Relaxed point defects in CsZn3CdGa3Al2Se9Te3 (P1)

Each is one defect in a periodic cell, named by the atoms that it adds and removes. Nearby atoms may have rearranged, and its site needn't be the most stable one. Unless it was free, the lattice is the bulk crystal's, which may come from another functional.

Cd in place of one Se atom (Al6Cd4Cs3Ga9Se26Te9Zn9, charge -2), loosely relaxed in r2SCAN+rVV10:
66
Lattice="-5.4308 4.8465 7.7664 6.2613 -3.6694 7.821 8.8824 12.1461 -7.8346" pbc="T T T"
Ga 7.943 8.964 -4.383
Zn 6.215 14.04 -2.678
Se 8.811 10.25 -2.47
Se 5.367 11.891 -1.816
Al 10.559 8.867 -1.614
Se 4.723 5.122 -1.518
Se 9.621 6.914 -0.705
Ga 3.42 12.298 -0.398
Cs 6.299 8.287 -0.285
Ga 6.246 3.87 -0.19
Cd 3.053 6.038 0.296
Te 11.684 9.976 0.527
Te 2.887 9.893 0.635
Te 7.804 11.522 1.038
Te 1.755 3.41 1.076
Te 4.492 13.628 1.684
Te 7.195 5.188 1.879
Ga 0.812 10.427 2.264
Ga 9.769 10.425 2.344
Ga 3.527 2.05 2.4
Se 12.622 6.833 2.523
Cd 3.509 7.474 2.481
Se -0.258 8.341 2.775
Se 2.626 -0.145 2.869
Se 8.904 8.284 2.92
Al 0.029 3.707 2.993
Al 6.128 11.998 2.985
Al 8.891 3.599 3.056
Se -0.89 1.57 3.51
Ga 4.995 5.609 3.51
Se 7.975 1.473 3.553
Se 5.304 9.853 3.611
Zn 10.694 7.077 4.061
Zn 1.593 7.412 4.081
Se 1.679 11.687 4.18
Se 10.583 11.721 4.206
Se 4.364 3.231 4.282
Zn -1.866 8.751 4.534
Zn 0.942 0.298 4.58
Zn 7.26 8.741 4.707
Se 0.819 5.038 4.813
Se 7.048 13.368 4.751
Se 9.863 4.849 4.875
Zn 6.225 1.922 5.17
Zn 3.488 10.296 5.211
Se -2.903 6.585 5.348
Se 6.274 6.671 5.563
Se 5.382 -0.308 6.01
Se 2.635 8.198 6.144
Al -1.1 5.262 6.216
Al 7.931 5.19 6.293
Se 1.858 1.579 6.444
Se 8.176 10.211 6.424
Se 6.92 3.218 7.085
Se -2.065 3.271 7.08
Ga 3.521 0.19 7.424
Cs 3.541 4.804 7.559
Cs -5.349 4.888 7.759
Cd -0.081 1.914 8.198
Cd 6.216 10.446 8.167
Te 0.002 6.327 8.374
Te 5.143 7.999 8.881
Te 4.49 1.537 9.496
Se 0.902 3.176 10.281
Ga 2.524 1.697 11.223
Zn -1.03 3.501 11.794

Cd in place of one Se atom (Al6Cd4Cs3Ga9Se26Te9Zn9, charge -4), loosely relaxed in r2SCAN+rVV10:
66
Lattice="-5.4308 4.8465 7.7664 6.2613 -3.6694 7.821 8.8824 12.1461 -7.8346" pbc="T T T"
Ga 7.888 9.028 -4.367
Zn 6.137 14.026 -2.794
Se 8.801 10.32 -2.483
Se 5.335 11.885 -1.94
Al 10.555 8.948 -1.647
Se 4.586 5.126 -1.319
Se 9.677 7.017 -0.635
Ga 3.51 12.353 -0.455
Cs 6.232 8.291 -0.198
Cs 0.049 0.075 -0.007
Te 11.642 10.13 0.428
Te 2.913 10.064 0.517
Cd 2.769 5.605 0.592
Te 7.743 11.65 0.933
Te 1.573 3.299 1.437
Te 4.449 13.736 1.64
Te 7.146 4.909 1.732
Ga 9.691 10.484 2.195
Ga 4.089 2.115 2.341
Se 12.562 6.849 2.442
Se 3.902 6.994 2.534
Ga 0.937 9.8 2.694
Se 2.598 -0.058 2.809
Se 8.826 8.328 2.799
Al 6.164 12.183 2.944
Al 8.993 3.509 3.011
Al -0.372 3.697 3.203
Se -1.091 1.411 3.341
Ga 5.346 5.399 3.601
Se 5.332 10.083 3.582
Se 8.055 1.428 3.653
Se -0.188 7.215 3.71
Zn 10.627 7.121 3.937
Zn 4.311 -1.204 3.966
Se 10.478 11.744 4.052
Zn 2.149 6.957 4.291
Se 1.679 11.839 4.281
Zn 0.859 0.338 4.398
Zn 7.244 8.877 4.598
Se 7.069 13.478 4.744
Se 4.491 3.509 4.765
Cd 1.83 4.43 4.826
Se 9.841 4.893 4.779
Zn -1.934 8.567 4.763
Zn 3.541 10.57 5.19
Zn 6.361 2.004 5.326
Al -1.032 5.259 5.253
Se 6.304 6.725 5.426
Se 5.306 -0.17 5.97
Se 2.91 8.386 6.1
Se 1.657 1.715 6.275
Al 8.023 5.299 6.291
Se 8.177 10.19 6.42
Se -2.175 3.39 6.79
Ga 3.374 0.37 7.281
Se 7.098 3.349 7.26
Ga 0.809 8.436 7.275
Te 0.043 5.993 7.551
Cd -0.309 2.117 8.036
Cs 3.635 4.934 7.99
Cd 6.18 10.34 8.155
Te 5.381 7.871 9.058
Te 4.295 1.586 9.366
Se 0.737 3.294 10.138
Ga 2.313 1.794 11.09
Se 3.047 2.8 13.155

Cd in place of one Se atom (Al6Cd4Cs3Ga9Se26Te9Zn9, charge +1, atomic moments summing to 0.6 μB), relaxed in r2SCAN+rVV10:
66
Lattice="-5.4308 4.8465 7.7664 6.2613 -3.6694 7.821 8.8824 12.1461 -7.8346" pbc="T T T"
Ga 7.919 9.014 -4.393
Zn 6.223 14.046 -2.67
Se 8.811 10.248 -2.478
Se 5.386 11.858 -1.838
Al 10.564 8.868 -1.627
Se 4.596 5.282 -1.302
Se 9.617 6.897 -0.732
Ga 3.52 12.335 -0.423
Ga 6.217 3.826 -0.325
Cs 6.307 8.427 -0.32
Cd 2.648 5.722 0.434
Te 11.683 9.966 0.525
Te 2.762 9.96 0.558
Te 7.833 11.566 1.024
Te 1.685 3.216 1.123
Te 7.297 5.181 1.667
Te 4.473 13.633 1.676
Ga 0.793 10.498 2.294
Ga 9.774 10.454 2.338
Ga 3.578 2 2.43
Se 12.592 6.847 2.493
Cd 3.611 7.453 2.587
Se -0.235 8.391 2.834
Se 2.677 -0.164 2.903
Se 8.885 8.295 2.864
Al 6.141 12.01 2.942
Al -0.073 3.614 3.01
Al 8.929 3.581 3.029
Ga 5.28 5.439 3.369
Se -0.911 1.477 3.527
Se 5.281 9.831 3.53
Se 7.982 1.488 3.564
Zn 10.669 7.123 4.015
Zn 1.284 7.214 4.19
Se 1.652 11.723 4.177
Se 10.586 11.721 4.225
Se 4.419 3.307 4.258
Zn 0.968 0.287 4.603
Zn 7.237 8.703 4.622
Zn -1.88 8.837 4.638
Se 7.051 13.315 4.75
Se 0.823 4.906 4.84
Se 9.831 4.874 4.831
Zn 3.523 10.388 5.139
Zn 6.231 1.872 5.207
Se -2.857 6.62 5.358
Se 6.161 6.602 5.399
Se 2.643 8.187 5.917
Se 5.395 -0.305 6.031
Al -1.125 5.239 6.246
Al 7.892 5.198 6.21
Se 1.896 1.599 6.431
Se 8.143 10.071 6.411
Se -2.057 3.257 7.104
Se 6.88 3.272 7.121
Ga 3.511 0.176 7.431
Cs 3.48 4.734 7.635
Cs 9.733 13.281 7.657
Cd -0.028 1.945 8.202
Cd 6.208 10.449 8.16
Te 0.044 6.341 8.364
Te 5.134 7.956 8.81
Te 4.494 1.513 9.52
Se 0.931 3.199 10.298
Ga 2.523 1.702 11.242
Zn -0.992 3.448 11.82

Cd in place of one Se atom (Al6Cd4Cs3Ga9Se26Te9Zn9, charge -1, atomic moments summing to 0.5 μB), loosely relaxed in r2SCAN+rVV10:
66
Lattice="-5.4308 4.8465 7.7664 6.2613 -3.6694 7.821 8.8824 12.1461 -7.8346" pbc="T T T"
Ga 7.928 8.994 -4.378
Zn 6.22 14.043 -2.672
Se 8.809 10.253 -2.462
Se 5.37 11.887 -1.812
Al 10.563 8.875 -1.613
Se 4.638 5.205 -1.382
Se 9.616 6.917 -0.711
Ga 3.453 12.322 -0.398
Cs 6.277 8.322 -0.272
Ga 6.245 3.864 -0.245
Cd 2.792 5.9 0.4
Te 11.682 9.985 0.533
Te 2.87 9.934 0.612
Te 7.809 11.545 1.035
Te 1.721 3.302 1.082
Te 4.484 13.644 1.689
Te 7.268 5.171 1.793
Ga 0.826 10.444 2.277
Ga 9.766 10.448 2.347
Ga 3.568 2.039 2.414
Se 12.608 6.85 2.516
Cd 3.53 7.41 2.519
Se -0.275 8.381 2.805
Se 2.655 -0.143 2.882
Se 8.897 8.299 2.912
Al 8.924 3.592 3.049
Al -0.004 3.665 2.995
Al 6.126 12.001 2.974
Se -0.89 1.533 3.525
Ga 5.142 5.596 3.481
Se 7.986 1.484 3.553
Se 5.298 9.844 3.592
Zn 10.684 7.103 4.054
Zn 1.462 7.32 4.063
Se 1.668 11.706 4.179
Se 10.594 11.731 4.214
Se 4.407 3.268 4.262
Zn 0.964 0.293 4.595
Zn -1.866 8.821 4.599
Zn 7.257 8.733 4.7
Se 7.045 13.356 4.748
Se 0.831 4.991 4.81
Se 9.87 4.861 4.861
Zn 6.221 1.893 5.165
Zn 3.504 10.34 5.19
Se -2.871 6.61 5.347
Se 6.28 6.659 5.549
Se 5.401 -0.313 6.023
Se 2.617 8.197 6.02
Al -1.097 5.262 6.22
Al 7.945 5.193 6.277
Se 1.883 1.594 6.44
Se 8.172 10.182 6.43
Se -2.047 3.273 7.084
Se 6.873 3.251 7.072
Ga 3.53 0.192 7.426
Cs 3.523 4.795 7.575
Cs -5.366 4.853 7.721
Cd -0.053 1.927 8.2
Cd 6.213 10.46 8.168
Te 0.035 6.338 8.36
Te 5.168 7.986 8.859
Te 4.504 1.533 9.503
Se 0.918 3.189 10.29
Ga 2.535 1.708 11.229
Zn -1.011 3.489 11.808

Cd in place of one Se atom (Al6Cd4Cs3Ga9Se26Te9Zn9, charge -3, atomic moments summing to 0.6 μB), relaxed in r2SCAN+rVV10:
66
Lattice="-5.4308 4.8465 7.7664 6.2613 -3.6694 7.821 8.8824 12.1461 -7.8346" pbc="T T T"
Ga 7.896 9.018 -4.383
Zn 6.158 14.052 -2.774
Se 8.825 10.316 -2.499
Se 5.356 11.903 -1.937
Al 10.577 8.95 -1.648
Se 4.58 5.19 -1.312
Se 9.692 7.025 -0.637
Ga 3.51 12.342 -0.472
Cs 6.235 8.332 -0.22
Te 11.66 10.116 0.444
Cd 2.719 5.658 0.537
Te 2.88 10.053 0.492
Te 7.762 11.645 0.939
Te 1.503 3.315 1.338
Te 4.457 13.718 1.63
Te 7.215 4.998 1.712
Ga 3.754 2.07 2.208
Ga 9.702 10.48 2.214
Se 12.574 6.848 2.439
Se 3.828 6.993 2.522
Ga 0.941 9.805 2.684
Se 2.621 -0.068 2.811
Se 8.837 8.323 2.801
Al 6.166 12.166 2.938
Al 9.016 3.515 3.006
Al -0.343 3.695 3.286
Se -1.055 1.41 3.367
Ga 5.341 5.411 3.497
Se 8.073 1.428 3.635
Se 5.315 10.069 3.564
Se -0.193 7.198 3.821
Zn 10.644 7.13 3.94
Se 10.493 11.739 4.078
Zn 2.144 6.995 4.338
Se 1.682 11.831 4.271
Zn 0.872 0.34 4.445
Se 4.476 3.347 4.387
Zn 7.218 8.849 4.572
Se 7.083 13.479 4.727
Se 9.839 4.901 4.78
Zn -1.948 8.589 4.815
Cd 1.817 4.464 4.974
Zn 3.551 10.582 5.192
Zn 6.339 1.97 5.274
Al -1.026 5.278 5.371
Se 6.229 6.68 5.388
Se 5.326 -0.186 5.974
Se 2.909 8.403 6.136
Se 1.728 1.714 6.298
Al 7.991 5.302 6.254
Se 8.157 10.151 6.399
Se -2.115 3.408 6.826
Se 7.009 3.354 7.185
Ga 3.421 0.346 7.327
Ga 0.82 8.539 7.316
Te 0.014 6.117 7.748
Cd -0.257 2.083 8.045
Cs 3.667 4.897 8.002
Cd 6.183 10.335 8.158
Te 5.388 7.854 9.046
Te 4.344 1.577 9.419
Se 0.786 3.277 10.146
Ga 2.349 1.781 11.133
Zn -1.061 3.617 11.736
Se 3.047 2.812 13.205
Cs 0.843 1.193 15.543

Cd in place of one Te atom (Al6Cd4Cs3Ga9Se27Te8Zn9, charge +2), relaxed in r2SCAN+rVV10:
66
Lattice="-5.4308 4.8465 7.7664 6.2613 -3.6694 7.821 8.8824 12.1461 -7.8346" pbc="T T T"
Ga 7.884 8.981 -4.37
Zn 6.181 14.001 -2.624
Se 8.823 10.212 -2.443
Se 5.348 11.844 -1.793
Al 10.609 8.845 -1.628
Se 4.545 5.292 -1.356
Se 9.618 6.929 -0.694
Ga 3.459 12.335 -0.403
Ga 6.184 3.903 -0.339
Cs 6.196 8.414 -0.157
Cd 2.664 5.629 0.425
Te 11.74 10.007 0.54
Te 2.704 9.985 0.575
Te 7.845 11.584 1.008
Te 1.519 3.137 1.092
Te 7.187 5.21 1.746
Te 4.433 13.641 1.69
Ga 0.779 10.51 2.302
Ga 9.763 10.472 2.34
Ga 3.539 1.997 2.397
Se 3.609 6.891 2.502
Se 12.531 6.82 2.556
Se 2.737 -0.198 2.865
Se 8.879 8.319 2.883
Se -0.128 8.319 2.973
Al 6.171 12.066 2.962
Al 8.863 3.616 3.078
Al 0.208 3.361 3.283
Se -0.943 1.386 3.548
Ga 5.214 5.395 3.451
Se 5.282 9.953 3.514
Se 7.959 1.494 3.586
Zn 10.601 7.1 4.082
Zn 1.776 7.245 4.056
Se 10.764 11.813 4.077
Se 1.611 11.705 4.228
Se 4.323 3.289 4.272
Zn 0.977 0.147 4.538
Zn -1.894 8.818 4.646
Zn 7.166 8.776 4.589
Se 7.119 13.375 4.742
Se 0.774 5.005 4.836
Se 9.69 4.877 4.928
Zn 6.188 1.912 5.18
Zn 3.549 10.413 5.151
Se -2.875 6.61 5.304
Se 6.043 6.618 5.397
Se 5.44 -0.306 5.978
Se 2.658 8.266 6.052
Se 1.88 1.625 6.347
Al 7.746 5.235 6.317
Al -1.169 5.262 6.266
Se 8.123 10.09 6.4
Ga 3.352 -0.03 6.992
Se -2.045 3.249 7.099
Se 6.758 3.19 7.219
Cs 3.369 4.88 7.58
Cs 9.716 13.176 7.55
Cd -0.029 1.932 8.198
Cd 6.204 10.452 8.173
Te -0.02 6.41 8.361
Te 5.091 7.971 8.882
Cd 5.157 2.243 9.626
Se 1.108 3.21 10.177
Ga 2.833 1.742 11.032
Zn -0.851 3.404 11.694

Cd in place of one Te atom (Al6Cd4Cs3Ga9Se27Te8Zn9, charge -2), relaxed in r2SCAN+rVV10:
66
Lattice="-5.4308 4.8465 7.7664 6.2613 -3.6694 7.821 8.8824 12.1461 -7.8346" pbc="T T T"
Ga 7.889 9.008 -4.394
Zn 6.152 14.006 -2.774
Se 8.715 10.204 -2.421
Se 5.31 11.85 -1.873
Al 10.533 8.882 -1.612
Se 4.7 5.239 -1.364
Se 9.596 6.909 -0.729
Ga 3.475 12.356 -0.417
Cs 6.179 8.347 -0.117
Cd 2.76 5.546 0.369
Te 11.672 10.008 0.502
Te 2.751 10.032 0.568
Te 7.819 11.637 0.992
Te 1.785 3.05 1.108
Te 4.454 13.701 1.664
Te 7.248 5.257 1.819
Ga 0.792 10.465 2.343
Ga 9.754 10.503 2.302
Se 3.665 6.848 2.499
Se 12.549 6.834 2.482
Ga 3.821 1.89 2.578
Se 8.871 8.344 2.838
Al 0.013 3.57 2.902
Se -0.085 8.325 2.888
Se 2.536 -0.171 3.033
Al 6.183 12.12 2.96
Al 8.874 3.634 3.073
Se -0.949 1.466 3.464
Ga 5.248 5.356 3.505
Se 5.335 9.991 3.474
Se 7.994 1.508 3.599
Zn 1.742 7.14 4.025
Zn 10.598 7.088 3.998
Se 10.568 11.801 4.141
Se 1.656 11.739 4.204
Se 4.325 3.374 4.525
Zn -1.785 8.81 4.633
Zn 7.188 8.772 4.58
Zn 0.847 0.268 4.673
Se 0.863 4.859 4.695
Se 7.054 13.409 4.779
Se 9.837 4.881 4.887
Zn 3.567 10.371 5.1
Zn 6.251 1.994 5.251
Se -2.786 6.579 5.296
Se 6.158 6.648 5.417
Se 2.755 8.263 5.928
Se 5.422 -0.246 6.007
Al -0.992 5.161 6.231
Al 7.888 5.24 6.261
Se 1.844 1.612 6.448
Se 8.132 10.12 6.395
Se -2.135 3.179 6.965
Se 6.974 3.288 7.2
Ga 3.521 0.218 7.39
Ga 0.839 8.471 7.501
Cs 3.319 4.871 7.682
Cd 6.176 10.433 8.135
Cd -0.104 2.044 8.177
Cd -0.169 6.311 8.35
Te 5.122 7.965 8.889
Te 4.513 1.515 9.46
Se 0.882 3.317 10.24
Ga 2.54 1.81 11.176
Zn -1.038 3.56 11.811
Cs 0.894 1.166 15.44

Cd in place of one Te atom (Al6Cd4Cs3Ga9Se27Te8Zn9, charge -4), relaxed in r2SCAN+rVV10:
66
Lattice="-5.4308 4.8465 7.7664 6.2613 -3.6694 7.821 8.8824 12.1461 -7.8346" pbc="T T T"
Ga 7.938 9.167 -4.243
Se 7.073 7.22 -3.306
Zn 6.182 14.097 -2.704
Se 8.894 10.388 -2.36
Se 5.385 11.901 -1.836
Se 4.552 5.165 -1.519
Al 10.615 8.995 -1.456
Se 9.707 6.981 -0.589
Ga 3.472 12.296 -0.439
Cs 6.197 8.445 -0.077
Cd 2.678 5.574 0.313
Te 2.754 9.98 0.415
Te 11.734 10.264 0.569
Te 7.829 11.664 1.098
Te 1.632 3.166 1.196
Te 7.197 5.135 1.642
Te 4.412 13.674 1.688
Ga 3.611 1.993 2.304
Ga 9.81 10.515 2.374
Se 3.578 6.86 2.454
Se 12.607 6.934 2.495
Se -0.496 7.664 2.674
Ga 0.966 10.026 2.777
Se 2.592 -0.113 2.852
Al 8.97 3.533 2.911
Se 8.864 8.35 2.882
Al 6.142 12.149 3.022
Al -0.053 3.69 3.175
Ga 5.211 5.367 3.368
Se 8.064 1.443 3.509
Se -0.896 1.486 3.582
Se 5.232 10.047 3.596
Zn 1.507 7.061 3.932
Zn 10.675 7.17 4.01
Se 4.433 3.247 4.225
Se 10.505 11.729 4.298
Zn -1.866 8.509 4.514
Zn 0.986 0.376 4.635
Zn 7.155 8.821 4.588
Se 9.796 4.901 4.699
Se 7.035 13.457 4.814
Se 0.984 4.882 5.047
Zn 6.322 1.846 5.13
Zn 3.442 10.587 5.221
Se 6.12 6.606 5.285
Se -2.947 6.57 5.562
Se 2.6 8.293 5.824
Se 5.381 -0.253 5.924
Al 7.912 5.25 6.138
Al -1.089 5.251 6.223
Se 1.892 1.705 6.381
Se 8.095 10.087 6.449
Se 6.953 3.27 7.019
Se -2.053 3.27 7.095
Ga 0.764 8.657 7.31
Ga 3.778 0.697 7.541
Cs 3.552 4.695 7.712
Cs 9.673 13.328 7.655
Cd 0.031 2.021 8.182
Te 0.141 6.328 8.338
Cd 6.194 10.327 8.281
Te 5.304 7.803 8.933
Cd 4.723 1.589 9.707
Se 0.825 3.252 10.321
Ga 2.647 1.72 11.135
Zn -1.067 3.565 11.761

Cd in place of one Te atom (Al6Cd4Cs3Ga9Se27Te8Zn9, charge +1, atomic moments summing to 0.5 μB), relaxed in r2SCAN+rVV10:
66
Lattice="-5.4308 4.8465 7.7664 6.2613 -3.6694 7.821 8.8824 12.1461 -7.8346" pbc="T T T"
Ga 7.88 8.985 -4.381
Zn 6.201 14.06 -2.691
Se 8.802 10.238 -2.462
Se 5.35 11.891 -1.824
Al 10.565 8.863 -1.615
Se 4.586 5.297 -1.359
Se 9.593 6.927 -0.693
Ga 6.206 3.882 -0.351
Ga 3.467 12.345 -0.412
Cs 6.197 8.411 -0.16
Cd 2.677 5.588 0.423
Te 2.712 9.984 0.555
Te 11.703 10.01 0.552
Te 1.669 3.057 1.037
Te 7.821 11.597 1.015
Te 7.187 5.194 1.747
Te 4.438 13.66 1.684
Ga 0.785 10.464 2.312
Ga 3.594 1.953 2.375
Ga 9.741 10.504 2.368
Se 12.536 6.824 2.528
Se 3.6 6.865 2.519
Se 2.69 -0.195 2.905
Se 8.877 8.33 2.879
Se -0.114 8.268 2.954
Al 6.156 12.072 2.973
Al 0.114 3.591 3.054
Al 8.869 3.599 3.073
Se -0.911 1.508 3.504
Ga 5.21 5.376 3.459
Se 5.281 9.951 3.516
Se 7.999 1.472 3.61
Zn 1.735 7.123 4.093
Zn 10.617 7.116 4.063
Se 10.714 11.855 4.086
Se 1.614 11.705 4.218
Se 4.351 3.255 4.265
Zn 0.925 0.247 4.544
Zn 7.164 8.764 4.588
Zn -1.845 8.784 4.664
Se 7.078 13.371 4.774
Se 0.919 4.888 4.917
Se 9.723 4.883 4.901
Zn 6.222 1.917 5.194
Zn 3.539 10.398 5.15
Se -2.834 6.591 5.28
Se 6.062 6.605 5.399
Se 5.417 -0.279 6.046
Se 2.675 8.251 6.03
Al -1.092 5.252 6.21
Al 7.774 5.211 6.293
Se 1.85 1.645 6.401
Se 8.113 10.088 6.4
Ga 3.335 0.014 7.07
Se -2.065 3.283 7.071
Se 6.806 3.196 7.212
Cs 9.715 13.2 7.555
Cs 3.433 4.794 7.656
Cd -0.084 1.976 8.227
Cd 6.184 10.438 8.164
Te 0.057 6.376 8.333
Te 5.103 7.95 8.883
Cd 5.135 2.056 9.721
Se 0.939 3.28 10.244
Ga 2.73 1.814 10.951
Zn -0.952 3.438 11.785

Cd in place of one Te atom (Al6Cd4Cs3Ga9Se27Te8Zn9, charge -1, atomic moments summing to 0.5 μB), relaxed in r2SCAN+rVV10:
66
Lattice="-5.4308 4.8465 7.7664 6.2613 -3.6694 7.821 8.8824 12.1461 -7.8346" pbc="T T T"
Ga 7.9 9.017 -4.38
Zn 6.165 14.103 -2.691
Se 8.712 10.207 -2.399
Se 5.346 11.916 -1.843
Al 10.524 8.873 -1.594
Se 4.656 5.231 -1.414
Se 9.58 6.903 -0.702
Ga 3.474 12.362 -0.417
Cs 6.193 8.341 -0.105
Cd 2.74 5.535 0.377
Te 11.664 9.999 0.524
Te 2.763 10.024 0.551
Te 7.81 11.633 1.011
Te 1.769 3.047 1.143
Te 7.16 5.094 1.72
Te 4.454 13.694 1.668
Ga 0.813 10.47 2.326
Ga 9.742 10.489 2.316
Se 3.697 6.843 2.461
Se 12.57 6.851 2.496
Ga 3.756 1.869 2.626
Se -0.071 8.32 2.85
Al 0.003 3.575 2.944
Se 8.87 8.323 2.856
Al 8.894 3.617 3.035
Al 6.168 12.113 2.978
Se 2.536 -0.194 3.055
Se -0.964 1.495 3.529
Ga 5.227 5.31 3.483
Se 5.316 9.982 3.496
Se 7.975 1.508 3.564
Zn 1.764 7.147 3.954
Zn 10.645 7.138 4.024
Se 1.654 11.74 4.197
Se 10.551 11.804 4.172
Se 4.312 3.339 4.531
Zn -1.802 8.821 4.545
Zn 7.182 8.77 4.586
Zn 0.839 0.262 4.692
Se 0.908 4.895 4.714
Se 9.83 4.9 4.838
Se 7.047 13.393 4.801
Zn 3.555 10.391 5.121
Zn 6.248 1.954 5.254
Se -2.801 6.623 5.274
Se 6.157 6.611 5.369
Se 2.763 8.221 5.903
Se 5.421 -0.27 6.029
Al -0.982 5.276 6.131
Al 7.898 5.234 6.238
Se 8.123 10.116 6.398
Se 1.86 1.599 6.462
Se -2.056 3.337 7.033
Se 6.985 3.274 7.175
Ga 0.799 8.477 7.287
Ga 3.527 0.203 7.42
Cs 3.408 4.824 7.715
Cd -0.085 2.019 8.189
Cd 6.184 10.455 8.152
Cd -0.189 6.379 8.417
Te 5.148 7.966 8.859
Te 4.526 1.517 9.487
Se 0.885 3.314 10.253
Ga 2.524 1.783 11.164
Zn -1.034 3.524 11.836
Cs 0.871 1.158 15.463

Cd in place of one Te atom (Al6Cd4Cs3Ga9Se27Te8Zn9, charge -3, atomic moments summing to 0.5 μB), loosely relaxed in r2SCAN+rVV10:
66
Lattice="-5.4308 4.8465 7.7664 6.2613 -3.6694 7.821 8.8824 12.1461 -7.8346" pbc="T T T"
Ga 7.945 9.155 -4.257
Se 7.08 7.203 -3.325
Zn 6.194 14.019 -2.626
Se 8.902 10.4 -2.381
Se 5.383 11.848 -1.803
Se 4.528 5.143 -1.528
Al 10.627 9.002 -1.489
Se 9.712 6.997 -0.611
Ga 3.465 12.291 -0.42
Cs 6.187 8.442 -0.092
Cd 2.657 5.595 0.287
Te 2.733 9.982 0.438
Te 11.748 10.261 0.549
Te 7.848 11.647 1.101
Te 1.504 3.224 1.204
Te 7.202 5.149 1.629
Te 4.423 13.67 1.691
Ga 3.512 2.062 2.352
Se 3.561 6.863 2.434
Ga 9.825 10.49 2.361
Se 12.615 6.94 2.507
Se -0.518 7.655 2.643
Se 2.676 -0.127 2.843
Ga 0.929 10.059 2.771
Al 8.973 3.548 2.916
Se 8.878 8.34 2.88
Al 6.154 12.145 3.021
Al -0.145 3.695 3.25
Ga 5.22 5.402 3.353
Se 8.043 1.454 3.491
Se -0.919 1.489 3.59
Se 5.25 10.039 3.586
Zn 1.513 7.12 3.906
Zn 10.677 7.155 4.016
Se 4.411 3.297 4.227
Se 10.523 11.657 4.339
Zn -1.89 8.519 4.485
Zn 1.023 0.35 4.596
Zn 7.172 8.829 4.587
Se 9.793 4.897 4.719
Se 7.065 13.468 4.795
Se 0.899 4.933 5.032
Zn 6.3 1.864 5.107
Zn 3.465 10.588 5.204
Se 6.116 6.628 5.281
Se -2.961 6.564 5.58
Se 2.591 8.292 5.826
Se 5.409 -0.249 5.917
Al 7.9 5.266 6.143
Se 1.907 1.721 6.336
Al -1.118 5.252 6.305
Se 8.11 10.093 6.449
Se 6.922 3.282 7
Se -2.029 3.238 7.144
Ga 0.761 8.672 7.313
Ga 3.745 0.648 7.478
Cs 3.51 4.788 7.663
Cs 9.666 13.29 7.678
Cd 0.081 1.981 8.189
Cd 6.203 10.364 8.273
Te 0.047 6.38 8.398
Te 5.306 7.842 8.928
Cd 4.675 1.664 9.607
Se 1.043 3.115 10.33
Ga 2.756 1.55 11.322
Zn -0.925 3.53 11.716

Cd in place of one Cs atom (Al6Cd4Cs2Ga9Se27Te9Zn9, charge +1), loosely relaxed in r2SCAN+rVV10:
66
Lattice="-5.4308 4.8465 7.7664 6.2613 -3.6694 7.821 8.8824 12.1461 -7.8346" pbc="T T T"
Ga 7.894 9.105 -4.413
Zn 6.169 14.081 -2.667
Se 8.76 10.303 -2.472
Se 5.332 11.899 -1.857
Al 10.492 8.889 -1.626
Se 4.618 5.29 -1.361
Se 9.541 6.929 -0.725
Ga 3.455 12.393 -0.457
Ga 6.234 3.839 -0.363
Cs 6.199 8.45 -0.173
Cd 2.775 5.567 0.456
Te 2.733 10.027 0.511
Te 11.618 10.011 0.505
Te 1.573 3.144 1.031
Te 7.8 11.668 0.999
Te 4.434 13.705 1.639
Te 7.18 5.195 1.715
Ga 3.549 1.99 2.306
Ga 9.699 10.509 2.313
Ga 0.835 10.659 2.269
Se 12.518 6.856 2.42
Se 3.638 6.905 2.507
Se 8.832 8.345 2.83
Se 2.606 -0.141 2.862
Al -0.045 3.575 3.033
Al 8.885 3.601 2.995
Al 6.128 12.118 2.951
Se 0.044 8.532 3.206
Ga 5.223 5.364 3.444
Se -0.984 1.478 3.516
Se 7.964 1.486 3.527
Se 5.249 9.995 3.479
Zn 10.637 7.195 3.97
Zn 1.846 7.069 4.145
Se 4.274 3.283 4.234
Se 10.509 11.744 4.232
Se 1.632 11.836 4.184
Zn 7.137 8.801 4.539
Zn 0.918 0.319 4.59
Zn -1.983 8.858 4.703
Se 0.82 4.908 4.807
Se 9.824 4.931 4.767
Se 7.009 13.406 4.769
Zn 6.086 1.838 5.024
Zn 3.5 10.422 5.114
Se 6.082 6.643 5.345
Se -2.875 6.64 5.366
Se 5.344 -0.277 5.99
Se 2.725 8.267 6.043
Al 7.907 5.372 6.133
Al -1.101 5.264 6.214
Se 1.862 1.703 6.366
Se 8.048 10.094 6.391
Se 7.098 3.225 6.868
Se -2.091 3.312 7.077
Ga 3.38 0.163 7.265
Cs 9.637 13.241 7.629
Cd 6.086 10.37 8.139
Cd -0.039 2.026 8.163
Te 0.088 6.339 8.331
Te 5.049 7.812 8.772
Cd 5.633 3.647 8.908
Te 4.305 1.326 9.547
Se 0.88 3.273 10.29
Ga 2.363 1.766 11.324
Zn -1.071 3.483 11.771
